Relaxed structures: amorphous Si67Ba28Al5 oxide

A learned potential made each cell by melting and quenching, and DFT then relaxed it at 0 K.

A cell of the glass, with its volume free (Al2Ba10O63Si25), relaxed in r2SCAN+rVV10:
100
Lattice="11.4838 0 0 0 11.4838 0 0 0 11.4838" pbc="T T T"
O 6.995 9.683 0.166
O 10.431 6.087 0.32
O 4.425 7.312 0.734
O 10.017 1.749 0.853
O 7.891 3.297 1.006
O 0.629 7.912 0.953
Si 10.637 0.261 1.109
O 2.925 1.348 1.298
Si 2.104 11.42 1.278
O 4.515 3.181 1.686
O 0.602 0.365 1.85
Si 9.178 2.837 1.797
Si 10.065 5.71 1.836
O 10.271 4.083 1.89
Ba 1.839 4.129 2.092
Ba 5.143 9.295 2.07
O 9.599 10.994 2.068
Ba 5.905 5.234 2.17
O 2.783 10.379 2.248
Si 4.088 1.809 2.412
O 8.606 6.129 2.418
Si 0.445 7.823 2.541
O 5.18 0.687 2.658
O 8.645 8.728 2.676
O 11.189 6.388 2.826
O 3.448 5.821 3.138
O 11.157 9.132 3.167
Si 9.67 9.858 3.233
O 9.129 2.221 3.315
O 6.48 7.43 3.289
Si 8.052 7.389 3.383
O 1.815 7.867 3.352
O 3.193 2.262 3.789
Si 2.874 6.872 4.187
Ba 6.881 0.303 4.512
Ba 1.832 10.292 4.522
O 3.911 8.173 4.618
O 9.278 10.461 4.636
O 9.842 4.403 4.694
Si 9.628 2.83 4.755
O 7.141 4.819 4.787
O 8.717 7.145 4.865
O 4.711 4.021 5.008
O 11.008 2.202 5.346
Si 3.852 2.653 5.28
Al 8.672 5.468 5.368
O 2.172 6.348 5.499
O 6.172 9.286 5.569
O 4.735 1.409 5.733
O 8.428 2.303 5.749
Si 5.823 4.949 5.699
Si 5.125 8.098 5.728
O 5.494 6.513 5.843
O 2.705 3.096 6.364
O 0.681 0.284 6.5
Si 11.353 1.631 6.834
Ba 8.709 9.254 6.88
O 7.474 0.282 7.148
O 8.653 5.188 7.117
O 11.324 9.288 7.089
Si 8.394 1.553 7.226
O 6.102 4.371 7.224
O 2.376 9.99 7.2
O 4.453 8.299 7.263
Si 0.864 10.443 7.499
O 9.963 1.301 7.627
Ba 1.638 7.345 7.644
Ba 4.482 0.013 7.819
O 0.688 2.605 7.839
Si 7.561 4.328 7.914
Si 2.28 3.093 7.956
O 7.955 2.772 8.256
O 2.064 4.604 8.667
O 3.314 2.234 8.813
O 6.255 7.062 8.776
Si 4.951 8.043 8.764
O 0.664 11.099 8.973
O 7.839 9.535 9.391
O 7.536 4.871 9.465
O 5.241 9.434 9.533
O 3.757 7.255 9.562
O 6.14 0.299 10.025
Si 6.692 6.134 10.05
O 0.566 6.315 9.995
O 0.703 8.757 10.146
Si 1.516 4.974 10.191
Si 6.58 10.265 10.162
Ba 9.931 3.593 10.295
Si 0.651 10.348 10.402
Ba 5.198 2.536 10.733
O 5.328 5.432 10.654
O 9.895 8.273 10.81
Al 8.231 8.573 10.894
O 0.822 3.778 10.958
Si 4.02 6.454 10.989
Si 11.305 7.501 11.029
O 7.485 6.98 11.116
O 2.78 5.415 11.159
O 1.95 10.893 11.235
O 10.834 10.966 11.196

A cell of the glass, with its volume free (Al2Ba11O64Si25), relaxed in r2SCAN+rVV10:
102
Lattice="11.5705 0 0 0 11.5705 0 0 0 11.5705" pbc="T T T"
Ba 8.252 9.298 0.146
Ba 3.585 2.481 0.203
Si 7.667 1.42 0.3
O 9.218 1.749 0.369
Si 6.911 4.303 0.391
O 5.581 5.169 0.44
O 4.194 0.019 0.484
O 6.606 2.675 0.455
Ba 11.56 0.394 0.574
O 0.952 2.739 1.037
Si 0.045 4.002 1.296
O 7.276 0.223 1.377
Si 2.428 5.423 1.448
O 3.061 6.916 1.393
Al 2.325 8.507 1.357
O 7.761 4.683 1.73
Si 3.947 11 1.939
O 0.886 5.242 2.003
O 3.692 9.393 1.955
O 10.295 3.792 2.21
O 3.369 4.423 2.226
O 7.563 7.814 2.277
O 0.899 8.254 2.267
O 2.552 0.132 2.554
Si 9.008 4.603 2.713
Ba 5.264 6.679 2.813
Si 6.723 0.361 2.934
O 9.901 8.699 3.039
O 5.198 11.318 2.984
O 6.568 2.003 3.14
O 9.452 6.085 3.151
O 0.178 10.578 3.165
Si 8.748 7.571 3.308
Si 11.499 8.955 3.298
Si 1.347 0.117 3.676
O 0.516 1.464 3.75
O 8.404 3.816 4.033
O 7.661 11.328 4.056
Si 6.966 3.05 4.271
Ba 1.776 3.647 4.395
O 5.786 4.182 4.395
O 0.184 8.539 4.827
O 8.31 7.458 4.913
O 5.749 8.175 5.023
O 1.835 11.139 5.11
O 0.112 5.84 5.226
Ba 10.128 0.134 5.313
O 4 5.748 5.468
O 7.101 2.341 5.707
Si 5.34 4.89 5.806
Si 0.441 7.284 5.817
Si 6.916 7.482 5.809
O 2.681 1.961 5.974
Ba 5.964 10.604 6.074
Ba 9.565 5.168 6.245
O 6.599 5.874 6.156
O 2.016 7.38 6.23
Si 2.49 0.436 6.376
O 9.598 2.348 6.664
Si 3.017 6.236 6.75
O 5.022 3.756 6.899
O 2.16 4.801 6.933
O 3.761 11.194 6.903
Si 8.056 2.297 7.031
O 11.039 7.533 7.139
O 10.292 10.115 7.097
O 7.278 8.226 7.223
O 1.362 0.252 7.604
O 7.525 0.953 7.785
O 7.812 3.559 8.017
O 3.83 6.643 8.026
Si 10.644 8.906 8.019
O 0.88 2.729 8.308
Si 1.859 4.006 8.306
O 8.274 6.149 8.42
Si 4.851 3.483 8.488
Si 7.913 7.723 8.673
Si 0.992 1.15 8.908
O 5.801 10.888 8.87
Si 6.459 0.731 9.034
O 5.391 2.025 8.985
O 3.295 3.614 8.991
O 9.325 8.49 8.961
Al 7.355 4.846 9.094
O 0.951 5.096 9.137
O 0.313 9.08 9.114
O 5.634 4.689 9.219
Ba 3.354 10.501 9.368
O 11.156 0.814 9.584
Ba 9.929 2.893 9.69
O 6.927 7.886 9.922
O 2.137 1.054 10.043
O 7.363 0.822 10.381
Ba 4.549 6.813 10.362
O 7.915 4.515 10.699
Si 0.747 5.557 10.662
Si 0.34 8.7 10.709
O 0.258 7.059 10.793
O 1.862 9.03 11.289
O 11.172 4.63 11.382
O 2.202 5.202 11.36
O 10.776 9.453 11.533

A cell of the glass, with its volume free (Al2Ba10O63Si25), relaxed in r2SCAN+rVV10:
100
Lattice="11.5463 0 0 0 11.5463 0 0 0 11.5463" pbc="T T T"
O 7.291 9.51 0.016
O 0.346 4.188 0.067
Si 1.187 2.841 0.159
O 0.255 8 0.253
O 9.139 7.668 0.405
Si 7.467 7.95 0.397
O 7.177 2.533 0.609
O 3.723 1.151 0.738
O 10.308 10.078 0.841
Si 10.476 8.449 0.997
O 8.766 0.593 1.178
Ba 8.112 4.993 1.366
O 1.713 2.517 1.727
Si 7.965 1.821 1.897
Si 2.676 1.181 2.01
O 3.539 5.311 2.031
O 7.122 7.813 2.002
Si 9.559 10.991 2.019
O 1.942 11.329 2.067
Ba 0.843 5.262 2.549
O 8.973 2.854 2.56
O 8.363 10.073 2.636
O 10.621 8.301 2.653
O 6.787 1.412 2.918
O 9.816 5.883 2.892
O 10.587 11.478 3.109
Si 7.5 8.86 3.173
O 3.589 1.526 3.324
O 5.332 3.834 3.344
Si 4.12 4.993 3.472
Si 9.883 7.243 3.682
O 6.131 9.32 3.836
O 1.884 7.27 3.887
Ba 0.98 9.91 4.021
Si 4.393 2.671 4.101
O 8.473 7.973 4.174
O 4.329 6.277 4.448
O 3.267 3.857 4.482
Al 7.062 1.774 4.575
Ba 10.472 1.935 4.745
Si 3.106 7.317 4.88
O 3.735 8.839 4.89
O 0.084 4.477 5.014
O 8.074 0.459 5.131
O 10.758 7.115 5.067
Si 5.182 9.553 5.111
O 5.347 1.982 5.256
O 7.787 3.185 5.284
O 4.889 11.14 5.257
O 9.128 5.373 5.703
Si 10.782 5.593 5.811
O 0.246 11.414 5.95
Si 7.98 4.391 6.283
O 2.641 6.977 6.431
O 5.952 8.994 6.39
Si 5.126 0.581 6.531
O 6.624 5.295 6.523
Si 8.208 0.449 6.751
Ba 8.422 7.894 6.853
Ba 1.89 4.044 7.005
O 6.617 0.755 7.171
O 3.817 1.419 7.192
O 9.283 1.492 7.247
O 11.228 5.661 7.336
O 8.741 10.505 7.27
Si 0.532 0.298 7.448
O 0.672 1.885 7.704
O 8.493 4.085 7.8
O 4.586 10.809 7.772
O 4.286 5.663 7.869
Si 5.899 5.82 7.897
Si 3.147 6.92 8
O 1.921 11.094 8.019
Al 5.42 8.981 8.088
Si 3.358 0.212 8.237
O 6.31 7.312 8.232
O 3.844 8.278 8.498
Si 9.669 10.277 8.637
O 11.033 11.194 8.603
O 9.956 8.726 8.797
O 2.13 6.275 9.046
O 6.354 4.826 9.128
O 6.572 9.763 9.106
Si 7.821 4.126 9.276
Ba 10.256 2.173 9.51
O 7.518 2.531 9.59
O 3.385 0.704 9.781
Ba 11.092 6.367 9.816
O 8.798 10.976 9.854
O 8.872 4.673 10.324
Si 7.277 10.515 10.293
O 5.122 2.59 10.555
O 6.502 0.337 10.736
Si 6.601 1.93 10.77
O 2.644 3.108 10.849
Si 3.704 1.876 10.856
Ba 4.239 5.627 11.021
O 0.598 1.476 11.111
Ba 1.174 10.568 11.117
O 6.613 6.79 11.294

A cell of the glass, with its volume free (Al2Ba11O64Si25), relaxed in r2SCAN+rVV10:
102
Lattice="11.4667 0 0 0 11.4667 0 0 0 11.4667" pbc="T T T"
O 9.47 4.432 0.135
Si 1.148 1.1 0.517
Si 3.204 3.295 0.554
Si 2.521 9.809 0.644
O 4.129 10.081 0.677
O 2.663 1.788 0.823
O 0.276 2.651 1.139
O 4.68 3.578 1.113
O 2.174 4.373 1.238
O 6.664 9.794 1.151
O 9.981 9.996 1.565
Si 5.19 9.282 1.672
O 0.514 0.334 1.829
O 4.814 7.751 1.794
Ba 8.962 2.804 2.151
Si 0.993 3.653 2.22
O 2.06 9.56 2.159
O 6.476 4.958 2.267
Si 5.555 3.593 2.541
O 11.424 4.884 2.644
Si 10.789 11.059 2.599
O 6.484 2.331 2.774
O 7.696 7.308 2.803
O 0.889 7.383 3.012
O 5.104 10.043 3.118
O 9.662 0.479 3.243
Ba 3.558 1.072 3.407
O 1.64 2.914 3.444
Si 7.124 5.973 3.388
Si 1.22 8.948 3.397
O 11.348 9.853 3.596
O 4.516 3.804 3.74
Si 0.236 6.07 3.764
Ba 8.483 9.417 3.788
Ba 3.607 6.293 3.93
O 8.348 5.074 4.194
O 10.37 6.68 4.497
O 6.095 6.055 4.655
O 2.18 9.003 4.673
Si 5.058 9.776 4.708
O 1.224 5.517 4.88
O 1.607 0.314 4.966
O 5.056 8.256 5.184
O 6.43 10.532 5.239
Si 9.061 6.109 5.269
O 3.845 10.606 5.287
O 8.126 7.353 5.722
Si 2.159 10.496 5.748
O 4.28 1.732 5.947
Ba 1.688 2.881 5.944
Ba 6.139 3.539 5.886
Al 6.339 7.345 6.017
O 3.504 5.276 6.609
O 0.99 9.605 6.574
O 8.985 2.773 6.736
O 9.431 5.364 6.656
Si 6.704 10.501 6.881
O 8.101 11.265 7.111
Si 4.061 0.733 7.177
O 6.607 8.919 7.238
O 5.944 6.196 7.312
Ba 1.118 6.544 7.261
O 2.787 11.168 7.276
Si 9.779 3.978 7.503
O 11.383 3.961 7.62
O 5.403 11.282 7.578
Al 8.575 1.368 7.747
Si 4.484 5.637 7.837
O 10.445 8.569 7.963
Si 0.198 9.581 7.969
O 3.637 1.782 8.411
O 7.084 1.844 8.52
O 4.905 4.15 8.548
O 0.036 11.102 8.486
Ba 8.27 7.417 8.783
O 9.839 1.519 8.937
O 3.847 6.656 8.903
Ba 4.039 9.263 8.898
O 9.143 4.265 8.993
O 1.34 8.898 8.986
Si 4.294 2.89 9.37
Si 10.931 0.599 9.628
O 0.808 6.526 9.946
Si 6.835 1.615 10.091
O 6.159 8.903 10.189
O 5.295 2.082 10.349
O 7.245 5.377 10.334
Si 0.972 8.037 10.343
O 0.58 1.482 10.442
O 3.193 3.571 10.406
Ba 0.167 4.172 10.355
Si 8.347 4.235 10.486
O 7.041 0.061 10.6
O 10.275 11.217 10.831
O 7.771 2.694 10.886
O 8.57 9.304 10.882
Si 7.045 9.928 11.028
O 11.113 8.66 11.056
Ba 5.137 6.213 11.268
O 2.289 8.422 11.264
Si 10.016 9.764 11.446
O 1.817 11.059 11.4

A cell of the glass, with its volume free (Al2Ba10O63Si25), relaxed in r2SCAN+rVV10:
100
Lattice="11.5719 0 0 0 11.5719 0 0 0 11.5719" pbc="T T T"
O 6.69 10.91 0.179
Si 5.038 11.194 0.173
Ba 3.4 3.811 0.255
Si 0.634 1.79 0.409
O 9.042 3.335 0.444
Si 10.452 4.187 0.363
O 2.034 6.123 0.527
Si 3.347 7.084 0.521
O 4.771 6.293 0.61
O 2.122 1.544 0.831
O 11.345 0.449 0.922
O 6.774 2.249 0.868
O 11.569 3.17 1.028
Si 9.78 0.057 1.148
O 10.326 5.514 1.274
Si 8.185 2.517 1.567
O 3.17 8.193 1.703
Ba 6.063 8.417 1.675
O 4.648 10.865 1.664
O 9.599 10.225 1.897
O 8.992 1.179 1.971
Ba 2.3 10.777 2.136
O 9.8 7.712 2.32
O 3.148 4.63 2.638
O 8.046 5.879 2.708
Si 9.693 6.113 2.664
O 8.069 3.304 2.959
Si 9.517 9.108 3.063
O 5.746 4.576 3.286
Ba 1.596 6.436 3.263
Si 7.33 4.642 3.498
Si 4.202 4.181 3.721
O 8.051 9.067 3.809
O 4.025 2.598 3.948
O 10.573 5.583 3.87
O 10.716 9.334 4.09
O 3.467 0.048 4.538
O 1.486 10.031 4.702
Si 4.353 1.405 5.008
O 7.752 4.799 5.038
O 5.882 1.107 5.107
O 3.89 5.076 5.07
O 10.448 0.736 5.186
Si 0.176 9.295 5.329
Ba 10.615 3.174 5.412
Si 7.856 9.114 5.481
Si 2.838 10.48 5.539
O 0.585 7.782 5.685
O 3.693 9.152 5.715
O 8.659 10.434 5.923
O 8.552 7.72 5.976
O 6.38 9.261 6.055
Si 9.985 11.346 6.346
O 3.595 1.854 6.416
Si 7.402 4.298 6.54
O 1.053 4.983 6.539
Si 4.623 5.34 6.49
O 5.214 6.812 6.63
O 11.124 10.097 6.589
O 5.795 4.234 6.727
Al 4.929 8.543 6.772
O 8.185 2.969 6.881
Al 0.319 6.596 6.909
O 2.384 11.176 6.926
Ba 6.858 0.469 7.222
Si 8.757 6.925 7.38
O 7.939 5.512 7.511
O 10.312 6.608 7.59
Si 3.308 0.791 7.65
O 3.573 5.085 7.704
O 9.643 0.374 7.794
O 11.507 2.591 7.836
Si 1.973 5.094 7.914
O 4.623 0.234 8.286
O 1.431 6.582 8.321
O 4.518 8.742 8.461
O 8.078 7.783 8.565
O 2.255 1.459 8.711
Si 1.064 2.522 8.931
Ba 9.322 2.792 9.129
O 1.758 4.007 9.132
Ba 11.539 10.802 9.219
O 7.802 10.189 9.466
O 2.032 9.577 9.568
Ba 5.813 6.329 9.732
Si 3.552 9.133 9.718
Si 8.388 8.666 9.929
O 7.216 1.225 10.021
O 9.962 8.822 10.167
O 0.37 1.928 10.347
O 5.799 3.565 10.318
O 10.699 4.607 10.435
Ba 0.184 7.017 10.518
O 3.498 7.698 10.553
Si 7.712 11.325 10.584
O 4.385 10.134 10.729
Si 6.124 2.152 10.924
O 7.431 8.03 11.051
O 9.206 0.016 11.193
O 4.851 1.168 11.205

A cell of the glass, with its volume free (Al2Ba10O63Si25), relaxed in r2SCAN+rVV10:
100
Lattice="11.5627 0 0 0 11.5627 0 0 0 11.5627" pbc="T T T"
O 4.744 6.073 0.128
O 2.628 9.299 0.063
Ba 7.195 5.082 0.326
O 2.032 2.047 0.705
Ba 7.176 0.898 0.764
O 9.983 1.499 0.866
Si 3.387 5.922 0.935
O 4.725 1.678 0.991
O 9.423 8.636 1.044
O 9.856 4.997 1.094
O 11.145 10.711 1.162
Si 7.768 8.663 1.306
O 0.539 8.286 1.373
Si 2.192 8.676 1.437
O 7.172 10.088 1.472
Si 10.803 9.202 1.608
O 2.98 7.283 1.782
Si 10.695 0.564 1.907
O 7.163 3.081 2.049
O 0.463 3.797 2
O 3.484 4.66 1.951
Si 1.394 2.454 2.14
Si 10.76 4.829 2.372
O 7.449 7.528 2.437
O 0.448 1.233 2.623
O 2.35 9.772 2.634
O 6.278 5.331 3.048
O 9.714 0.06 3.13
O 11.374 6.117 3.141
O 2.477 2.748 3.331
Si 6.474 3.715 3.303
O 10.613 9.153 3.297
Si 3.596 4.011 3.414
O 10.011 4.025 3.64
O 4.987 3.177 3.688
Si 6.974 6.659 3.719
Al 11.458 7.623 3.972
Si 9.661 10.327 4.142
Si 2.284 9.531 4.251
O 8.401 6.057 4.381
O 1.509 8.097 4.398
O 8.176 9.923 4.451
O 7.534 3.569 4.597
O 3.227 4.984 4.607
Si 8.851 4.531 4.65
O 6.156 7.295 4.907
O 1.426 10.761 4.918
Ba 3.645 0.768 5.014
O 3.705 9.546 4.963
Ba 0.893 4.377 5.314
O 10.603 7.628 5.488
O 10.327 10.766 5.547
Ba 7.851 0.843 5.671
Ba 3.696 7.184 5.996
O 9.541 4.389 6.122
O 5.67 2.015 6.243
O 1.762 2.113 6.188
Al 0.34 10.654 6.274
Ba 7.99 8.308 6.456
O 1.089 6.444 6.749
Si 0.029 7.622 6.794
O 0.573 9.125 7.102
Si 0.928 1.802 7.495
O 11.191 2.881 7.511
O 7.285 10.705 7.452
O 0.431 0.269 7.59
Si 9.799 3.692 7.552
Si 5.106 2.244 7.702
O 8.631 2.612 7.843
O 3.968 3.414 7.9
O 10.449 7.396 7.993
O 4.323 0.859 8.079
O 9.841 4.855 8.675
O 6.824 7.583 8.836
O 3.465 10.052 8.789
O 1.703 2.206 8.883
O 6.232 2.516 8.853
Si 7.302 10.83 9.032
Si 2.862 3.36 9.1
O 2.041 4.742 9.079
Si 7.781 2.27 9.235
Si 10.277 6.353 9.198
Si 4.234 11.339 9.286
O 2.308 7.395 9.4
O 8.019 0.672 9.525
O 8.214 9.634 9.73
Ba 1.146 9.814 9.692
O 5.799 10.906 9.741
Si 1.702 6.066 9.982
Si 7.841 8.04 9.96
O 0.041 6.106 10.062
O 9.108 6.994 10.098
Ba 4.606 8.252 10.358
O 3.599 3.059 10.495
O 8.277 3.118 10.464
O 3.449 0.461 10.55
Ba 10.915 3.322 10.994
Si 3.538 1.783 11.549
O 2.095 5.652 11.51
O 7.211 7.923 11.474
